Relaxed structures: P63/mmc Hf3Al3C5(0001) on F-43m CdS(110)

10 cells of Hf3Al3C5(0001) on 4 of CdS(110), with [1-100] along [001]; the film is strained by +2.2% and +0.1% in the plane and −0.5% along its normal. The learned potential PET-MAD placed the film on the substrate, for up to three pairs of terminations. DFT then relaxed up to 6 Å on each side of the interface, with the rest of the substrate held and the rest of the film rigid, and the same atoms of each slab alone.

The interface (30 Al, 50 C, 44 Cd, 30 Hf and 44 S atoms), relaxed in r2SCAN+rVV10:
198
Lattice="0 5.862 0 -16.5803 0 0 0 0 50.4" pbc="T T F"
S -14.5 1.59 7.604
S -10.355 1.59 7.604
S -6.21 1.59 7.604
S -2.065 1.59 7.604
Cd -16.574 0.443 8.252
Cd -12.428 0.443 8.252
Cd -8.283 0.443 8.252
Cd -4.138 0.443 8.252
Cd -14.503 2.965 9.701
Cd -10.358 2.965 9.701
Cd -6.213 2.965 9.701
Cd -2.067 2.965 9.701
S -16.575 4.418 9.87
S -12.43 4.418 9.87
S -8.285 4.418 9.87
S -4.14 4.418 9.87
S -14.504 1.511 11.841
S -10.359 1.511 11.841
S -6.214 1.511 11.841
S -2.069 1.511 11.841
Cd -16.577 0.048 11.935
Cd -12.432 0.048 11.935
Cd -8.287 0.048 11.935
Cd -4.142 0.048 11.935
Cd -14.508 2.931 13.946
Cd -10.363 2.931 13.946
Cd -6.218 2.931 13.946
Cd -2.072 2.931 13.946
S -12.435 4.396 13.946
S -8.29 4.396 13.946
S -4.145 4.396 13.946
S 0 4.396 13.946
Cd -12.435 0 16.018
Cd -8.29 0 16.018
Cd -4.145 0 16.018
Cd 0 0 16.018
S -14.508 1.466 16.018
S -10.363 1.466 16.018
S -6.218 1.466 16.018
S -2.072 1.466 16.018
Cd -14.508 2.931 18.091
Cd -10.363 2.931 18.091
Cd -6.218 2.931 18.091
Cd -2.072 2.931 18.091
S -12.435 4.396 18.091
S -8.29 4.396 18.091
S -4.145 4.396 18.091
S 0 4.396 18.091
Cd -12.435 0 20.163
Cd -8.29 0 20.163
Cd -4.145 0 20.163
Cd 0 0 20.163
S -14.508 1.466 20.163
S -10.363 1.466 20.163
S -6.218 1.466 20.163
S -2.072 1.466 20.163
Cd -14.508 2.931 22.236
Cd -10.363 2.931 22.236
Cd -6.218 2.931 22.236
Cd -2.072 2.931 22.236
S -12.435 4.396 22.236
S -8.29 4.396 22.236
S -4.145 4.396 22.236
S 0 4.396 22.236
Cd -4.119 0.072 24.223
Cd -0.022 0.072 24.223
Cd -12.401 0.056 24.259
Cd -8.321 0.055 24.26
S -14.499 1.462 24.299
S -6.223 1.462 24.299
S -2.071 1.522 24.336
S -10.361 1.549 24.436
S -12.493 4.355 26.249
S -4.125 4.409 26.211
S -0.013 4.409 26.21
S -8.226 4.355 26.25
Cd -14.606 2.878 26.383
Cd -6.113 2.878 26.384
Cd -2.069 2.968 26.449
Cd -10.359 3.018 26.572
S -14.792 1.531 28.549
S -2.068 1.516 28.526
Cd -13.297 5.158 28.456
Cd -7.421 5.159 28.457
Cd -3.946 5.515 28.453
Cd -0.19 5.515 28.453
S -5.925 1.531 28.55
S -10.357 2.559 29.163
Al -15.252 1.68 30.83
Al -5.461 1.68 30.83
Al -2.067 1.686 30.821
Al -3.751 4.568 30.835
Al -0.382 4.568 30.835
Al -11.911 1.666 30.926
Al -8.802 1.666 30.926
Al -10.356 4.414 30.92
Al -13.611 4.569 30.911
Al -7.102 4.569 30.911
C -10.357 0.547 31.646
C -13.613 0.704 31.694
C -7.1 0.703 31.694
C -3.752 0.72 31.665
C -0.381 0.72 31.665
C -15.295 3.601 31.677
C -5.418 3.601 31.677
C -2.067 3.614 31.658
C -11.996 3.571 31.785
C -8.717 3.57 31.785
Hf -13.662 2.64 33.148
Hf -7.051 2.64 33.148
Hf -3.731 2.651 33.107
Hf -0.402 2.651 33.107
Hf -15.332 5.582 33.109
Hf -5.381 5.582 33.109
Hf -2.066 5.582 33.087
Hf -10.357 2.655 33.239
Hf -12.018 5.553 33.167
Hf -8.695 5.553 33.167
C -12.012 1.647 34.429
C -8.701 1.647 34.43
C -15.335 1.663 34.407
C -5.378 1.663 34.407
C -2.066 1.67 34.392
C -13.676 4.596 34.409
C -10.357 4.579 34.437
C -7.037 4.596 34.409
C -3.724 4.6 34.379
C -0.408 4.6 34.379
Hf -3.719 0.695 35.738
Hf -0.414 0.695 35.738
Hf -2.066 3.624 35.744
Hf -13.686 0.683 35.757
Hf -10.357 0.672 35.769
Hf -7.027 0.683 35.758
Hf -15.338 3.619 35.752
Hf -12.024 3.614 35.784
Hf -8.69 3.614 35.784
Hf -5.375 3.619 35.752
C -13.672 2.642 37.091
C -10.356 2.642 37.091
C -7.04 2.642 37.091
C -3.724 2.642 37.091
C -0.408 2.642 37.091
C -15.331 5.573 37.091
C -12.014 5.573 37.091
C -8.698 5.573 37.091
C -5.382 5.573 37.091
C -2.066 5.573 37.091
Hf -15.331 1.661 38.377
Hf -12.015 1.661 38.377
Hf -8.699 1.661 38.377
Hf -5.383 1.661 38.377
Hf -2.067 1.661 38.377
Hf -13.673 4.592 38.377
Hf -10.357 4.592 38.377
Hf -7.041 4.592 38.377
Hf -3.725 4.592 38.377
Hf -0.409 4.592 38.377
C -13.672 0.691 39.754
C -10.356 0.691 39.754
C -7.04 0.691 39.754
C -3.724 0.691 39.754
C -0.408 0.691 39.754
C -15.33 3.622 39.754
C -12.014 3.622 39.754
C -8.698 3.622 39.754
C -5.382 3.622 39.754
C -2.066 3.622 39.754
Al -13.671 2.645 40.656
Al -10.355 2.645 40.656
Al -7.039 2.645 40.656
Al -3.723 2.645 40.656
Al -0.407 2.645 40.656
Al -15.329 5.576 40.656
Al -12.013 5.576 40.656
Al -8.697 5.576 40.656
Al -5.381 5.576 40.656
Al -2.065 5.576 40.656
C -13.675 2.645 42.616
C -10.359 2.645 42.616
C -7.043 2.645 42.616
C -3.727 2.645 42.616
C -0.411 2.645 42.616
C -15.333 5.576 42.616
C -12.017 5.576 42.616
C -8.701 5.576 42.616
C -5.385 5.576 42.616
C -2.069 5.576 42.616
Al -13.675 0.706 42.82
Al -10.359 0.706 42.82
Al -7.043 0.706 42.82
Al -3.727 0.706 42.82
Al -0.411 0.706 42.82
Al -15.333 3.637 42.82
Al -12.017 3.637 42.82
Al -8.701 3.637 42.82
Al -5.385 3.637 42.82
Al -2.069 3.637 42.82

The strained slab of P63/mmc Hf3Al3C5(0001) alone (30 Al, 50 C and 30 Hf atoms), relaxed in r2SCAN+rVV10:
110
Lattice="0 5.862 0 -16.5803 0 0 0 0 25.6" pbc="T T F"
Al -15.331 1.655 6.867
Al -12.014 1.655 6.868
Al -8.698 1.655 6.867
Al -5.383 1.655 6.867
Al -2.066 1.655 6.867
Al -13.673 4.586 6.867
Al -10.356 4.586 6.867
Al -7.04 4.586 6.867
Al -3.724 4.586 6.868
Al -0.408 4.586 6.867
C -13.673 0.67 7.431
C -10.357 0.67 7.432
C -7.041 0.67 7.432
C -3.724 0.67 7.432
C -0.408 0.67 7.432
C -15.331 3.601 7.432
C -12.014 3.601 7.432
C -8.698 3.601 7.432
C -5.382 3.601 7.432
C -2.066 3.601 7.431
Hf -13.673 2.648 9.086
Hf -10.357 2.648 9.086
Hf -7.041 2.648 9.086
Hf -3.725 2.648 9.086
Hf -0.409 2.648 9.086
Hf -15.331 5.579 9.086
Hf -12.015 5.579 9.086
Hf -8.699 5.579 9.086
Hf -5.383 5.579 9.086
Hf -2.067 5.579 9.086
C -15.331 1.663 10.262
C -12.015 1.663 10.262
C -8.699 1.663 10.262
C -5.383 1.663 10.262
C -2.067 1.663 10.262
C -13.673 4.594 10.262
C -10.357 4.594 10.262
C -7.041 4.594 10.262
C -3.725 4.594 10.262
C -0.409 4.594 10.262
Hf -13.673 0.689 11.64
Hf -10.357 0.689 11.64
Hf -7.041 0.689 11.64
Hf -3.725 0.689 11.64
Hf -0.409 0.689 11.64
Hf -15.331 3.62 11.64
Hf -12.015 3.62 11.64
Hf -8.699 3.62 11.64
Hf -5.383 3.62 11.64
Hf -2.067 3.62 11.64
C -13.673 2.644 12.961
C -10.357 2.644 12.961
C -7.041 2.644 12.961
C -3.725 2.644 12.961
C -0.409 2.644 12.961
C -15.331 5.575 12.961
C -12.015 5.575 12.961
C -8.699 5.575 12.961
C -5.383 5.575 12.961
C -2.067 5.575 12.961
Hf -15.332 1.663 14.247
Hf -12.016 1.663 14.247
Hf -8.7 1.663 14.247
Hf -5.383 1.663 14.247
Hf -2.067 1.663 14.247
Hf -13.674 4.594 14.247
Hf -10.358 4.594 14.247
Hf -7.042 4.594 14.247
Hf -3.725 4.594 14.247
Hf -0.409 4.594 14.247
C -13.673 0.693 15.624
C -10.357 0.693 15.624
C -7.041 0.693 15.624
C -3.725 0.693 15.624
C -0.409 0.693 15.624
C -15.331 3.624 15.624
C -12.015 3.624 15.624
C -8.699 3.624 15.624
C -5.383 3.624 15.624
C -2.067 3.624 15.624
Al -13.672 2.647 16.526
Al -10.355 2.647 16.526
Al -7.04 2.647 16.526
Al -3.723 2.647 16.526
Al -0.407 2.647 16.526
Al -15.33 5.578 16.526
Al -12.014 5.578 16.526
Al -8.697 5.578 16.526
Al -5.381 5.578 16.526
Al -2.065 5.578 16.526
C -13.676 2.647 18.486
C -10.36 2.647 18.486
C -7.044 2.647 18.486
C -3.728 2.647 18.486
C -0.412 2.647 18.486
C -15.334 5.578 18.486
C -12.018 5.578 18.486
C -8.702 5.578 18.486
C -5.386 5.578 18.486
C -2.07 5.578 18.486
Al -13.676 0.708 18.69
Al -10.36 0.708 18.69
Al -7.044 0.708 18.69
Al -3.728 0.708 18.69
Al -0.412 0.708 18.69
Al -15.334 3.639 18.69
Al -12.018 3.639 18.69
Al -8.702 3.639 18.69
Al -5.386 3.639 18.69
Al -2.07 3.639 18.69

The interface (30 Al, 50 C, 44 Cd, 30 Hf and 44 S atoms), relaxed in r2SCAN+rVV10:
198
Lattice="0 5.862 0 -16.5803 0 0 0 0 50.4" pbc="T T F"
S -14.5 1.59 7.676
S -10.355 1.59 7.676
S -6.21 1.59 7.676
S -2.065 1.59 7.676
Cd -16.574 0.443 8.325
Cd -12.428 0.443 8.325
Cd -8.283 0.443 8.325
Cd -4.138 0.443 8.325
Cd -14.503 2.965 9.773
Cd -10.358 2.965 9.773
Cd -6.213 2.965 9.773
Cd -2.067 2.965 9.773
S -16.575 4.418 9.942
S -12.43 4.418 9.942
S -8.285 4.418 9.942
S -4.14 4.418 9.942
S -14.504 1.511 11.914
S -10.359 1.511 11.914
S -6.214 1.511 11.914
S -2.069 1.511 11.914
Cd -16.577 0.048 12.008
Cd -12.432 0.048 12.008
Cd -8.287 0.048 12.008
Cd -4.142 0.048 12.008
Cd -14.508 2.931 14.018
Cd -10.363 2.931 14.018
Cd -6.218 2.931 14.018
Cd -2.072 2.931 14.018
S -12.435 4.396 14.018
S -8.29 4.396 14.018
S -4.145 4.396 14.018
S 0 4.396 14.018
Cd -12.435 0 16.091
Cd -8.29 0 16.091
Cd -4.145 0 16.091
Cd 0 0 16.091
S -14.508 1.466 16.091
S -10.363 1.466 16.091
S -6.218 1.466 16.091
S -2.072 1.466 16.091
Cd -14.508 2.931 18.163
Cd -10.363 2.931 18.163
Cd -6.218 2.931 18.163
Cd -2.072 2.931 18.163
S -12.435 4.396 18.163
S -8.29 4.396 18.163
S -4.145 4.396 18.163
S 0 4.396 18.163
Cd -12.435 0 20.236
Cd -8.29 0 20.236
Cd -4.145 0 20.236
Cd 0 0 20.236
S -14.508 1.466 20.236
S -10.363 1.466 20.236
S -6.218 1.466 20.236
S -2.072 1.466 20.236
Cd -14.508 2.931 22.308
Cd -10.363 2.931 22.308
Cd -6.218 2.931 22.308
Cd -2.072 2.931 22.308
S -12.435 4.396 22.308
S -8.29 4.396 22.308
S -4.145 4.396 22.308
S 0 4.396 22.308
S -14.517 1.424 24.339
S -10.359 1.424 24.339
Cd -8.273 0 24.387
Cd -0.023 0 24.387
S -6.201 1.456 24.351
S -2.094 1.456 24.351
Cd -12.438 5.849 24.356
Cd -4.148 5.83 24.414
S -12.44 4.193 26.302
Cd -14.604 2.875 26.416
Cd -10.276 2.875 26.416
Cd -6.186 2.963 26.38
Cd -2.114 2.963 26.381
S -8.281 4.379 26.455
S -0.019 4.379 26.455
S -4.15 4.468 26.57
Cd -12.443 0.091 28.015
S -14.553 1.291 28.355
S -10.332 1.291 28.355
S -6.319 1.504 28.389
S -1.986 1.503 28.389
Cd -4.153 0.137 28.633
Cd -8.176 5.706 28.589
Cd -0.129 5.705 28.589
Al -14.137 1.664 30.699
Al -10.752 1.664 30.699
Al -7.385 1.768 30.748
Al -0.925 1.768 30.747
Al -12.445 4.562 31.028
Al -5.832 4.622 31.016
Al -2.477 4.622 31.016
C -7.515 5.637 31.041
C -0.794 5.636 31.041
Al -4.155 1.8 31.065
C -12.445 2.629 31.133
Al -15.702 4.562 31.073
Al -9.188 4.563 31.073
C -4.155 5.668 31.069
C -15.791 2.648 31.168
C -9.098 2.649 31.168
C -14.077 5.602 31.189
C -10.813 5.602 31.189
C -5.802 2.739 31.278
C -2.507 2.739 31.277
Al -15.76 2.628 33.11
Al -12.445 2.617 33.088
Al -9.129 2.629 33.11
Al -14.079 5.637 33.136
Al -10.811 5.637 33.136
Al -4.154 5.632 33.111
Al -7.506 5.655 33.085
Al -0.803 5.655 33.085
Al -5.841 2.7 33.183
Al -2.468 2.7 33.183
C -14.1 1.704 34.034
C -10.79 1.704 34.034
C -7.48 1.7 34.026
C -4.155 1.707 34.009
C -0.83 1.7 34.026
C -15.76 4.644 33.983
C -12.445 4.63 34.021
C -9.129 4.644 33.983
C -5.824 4.679 33.972
C -2.486 4.679 33.972
Hf -15.755 0.748 35.41
Hf -12.445 0.748 35.415
Hf -9.134 0.748 35.409
Hf -5.819 0.747 35.406
Hf -2.49 0.747 35.406
Hf -14.096 3.673 35.386
Hf -10.794 3.673 35.386
Hf -7.487 3.686 35.401
Hf -4.154 3.683 35.411
Hf -0.822 3.686 35.401
C -15.761 2.697 36.681
C -12.445 2.697 36.681
C -9.129 2.697 36.681
C -5.812 2.697 36.681
C -2.497 2.697 36.681
C -14.103 5.628 36.681
C -10.787 5.628 36.681
C -7.471 5.628 36.681
C -4.154 5.628 36.681
C -0.838 5.628 36.681
Hf -14.103 1.718 38.031
Hf -10.787 1.718 38.031
Hf -7.471 1.718 38.031
Hf -4.155 1.718 38.031
Hf -0.839 1.718 38.031
Hf -15.761 4.649 38.031
Hf -12.445 4.649 38.031
Hf -9.129 4.649 38.031
Hf -5.813 4.649 38.031
Hf -2.497 4.649 38.031
C -15.762 0.74 39.392
C -12.446 0.74 39.392
C -9.13 0.74 39.392
C -5.814 0.74 39.392
C -2.497 0.74 39.392
C -14.104 3.671 39.392
C -10.788 3.671 39.392
C -7.472 3.671 39.392
C -4.155 3.671 39.392
C -0.839 3.671 39.392
Hf -15.761 2.687 40.569
Hf -12.445 2.687 40.569
Hf -9.129 2.687 40.569
Hf -5.813 2.687 40.569
Hf -2.497 2.687 40.569
Hf -14.103 5.618 40.569
Hf -10.787 5.618 40.569
Hf -7.471 5.618 40.569
Hf -4.155 5.618 40.569
Hf -0.839 5.618 40.569
C -14.098 1.733 42.284
C -10.781 1.733 42.284
C -7.465 1.733 42.284
C -4.149 1.733 42.284
C -0.833 1.733 42.284
C -15.755 4.664 42.284
C -12.439 4.664 42.284
C -9.123 4.664 42.284
C -5.807 4.664 42.284
C -2.491 4.664 42.284
Al -15.757 0.748 42.754
Al -12.441 0.748 42.754
Al -9.124 0.748 42.754
Al -5.808 0.748 42.754
Al -2.492 0.748 42.754
Al -14.099 3.679 42.754
Al -10.783 3.679 42.754
Al -7.466 3.679 42.754
Al -4.15 3.679 42.754
Al -0.834 3.679 42.754

The strained slab of P63/mmc Hf3Al3C5(0001) alone (30 Al, 50 C and 30 Hf atoms), relaxed in r2SCAN+rVV10:
110
Lattice="0 5.862 0 -16.5803 0 0 0 0 25.6" pbc="T T F"
Al -14.105 1.676 6.899
Al -10.789 1.675 6.899
Al -7.472 1.676 6.899
Al -4.157 1.676 6.899
Al -0.841 1.675 6.899
Al -15.763 4.607 6.899
Al -12.447 4.607 6.899
Al -9.131 4.606 6.899
Al -5.815 4.607 6.899
Al -2.498 4.606 6.899
C -15.763 2.675 7.097
C -12.447 2.675 7.097
C -9.131 2.675 7.097
C -5.814 2.676 7.097
C -2.499 2.675 7.097
C -14.105 5.607 7.097
C -10.789 5.606 7.097
C -7.473 5.607 7.097
C -4.156 5.606 7.097
C -0.841 5.606 7.097
Al -15.762 2.667 9.06
Al -12.446 2.667 9.06
Al -9.13 2.667 9.06
Al -5.814 2.667 9.06
Al -2.498 2.667 9.06
Al -14.104 5.598 9.06
Al -10.788 5.598 9.06
Al -7.472 5.598 9.06
Al -4.156 5.598 9.06
Al -0.84 5.598 9.06
C -14.104 1.694 9.956
C -10.788 1.694 9.956
C -7.472 1.694 9.956
C -4.156 1.694 9.956
C -0.84 1.694 9.956
C -15.762 4.625 9.956
C -12.446 4.625 9.956
C -9.13 4.625 9.956
C -5.814 4.625 9.956
C -2.498 4.625 9.956
Hf -15.762 0.728 11.343
Hf -12.446 0.728 11.343
Hf -9.13 0.728 11.343
Hf -5.814 0.728 11.343
Hf -2.498 0.728 11.343
Hf -14.104 3.659 11.343
Hf -10.788 3.659 11.343
Hf -7.472 3.659 11.343
Hf -4.155 3.659 11.343
Hf -0.839 3.659 11.343
C -15.762 2.676 12.625
C -12.446 2.676 12.625
C -9.13 2.676 12.625
C -5.814 2.676 12.625
C -2.498 2.676 12.625
C -14.104 5.607 12.625
C -10.788 5.607 12.625
C -7.472 5.607 12.625
C -4.155 5.607 12.625
C -0.839 5.607 12.625
Hf -14.104 1.698 13.976
Hf -10.788 1.698 13.976
Hf -7.472 1.698 13.976
Hf -4.156 1.698 13.976
Hf -0.84 1.698 13.976
Hf -15.762 4.628 13.976
Hf -12.446 4.628 13.976
Hf -9.13 4.628 13.976
Hf -5.814 4.628 13.976
Hf -2.498 4.628 13.976
C -15.763 0.719 15.337
C -12.447 0.719 15.337
C -9.13 0.719 15.337
C -5.814 0.719 15.337
C -2.498 0.719 15.337
C -14.105 3.65 15.337
C -10.789 3.65 15.337
C -7.473 3.65 15.337
C -4.156 3.65 15.337
C -0.84 3.65 15.337
Hf -15.762 2.666 16.514
Hf -12.446 2.666 16.514
Hf -9.13 2.666 16.514
Hf -5.814 2.666 16.514
Hf -2.498 2.666 16.514
Hf -14.104 5.597 16.514
Hf -10.788 5.597 16.514
Hf -7.472 5.597 16.514
Hf -4.156 5.597 16.514
Hf -0.84 5.597 16.514
C -14.099 1.713 18.229
C -10.782 1.713 18.229
C -7.466 1.713 18.229
C -4.15 1.713 18.229
C -0.834 1.713 18.229
C -15.757 4.644 18.229
C -12.44 4.644 18.229
C -9.124 4.644 18.229
C -5.808 4.644 18.229
C -2.492 4.644 18.229
Al -15.758 0.727 18.698
Al -12.441 0.727 18.698
Al -9.126 0.727 18.698
Al -5.809 0.727 18.698
Al -2.493 0.727 18.698
Al -14.1 3.658 18.698
Al -10.784 3.658 18.698
Al -7.467 3.658 18.698
Al -4.151 3.658 18.698
Al -0.835 3.658 18.698
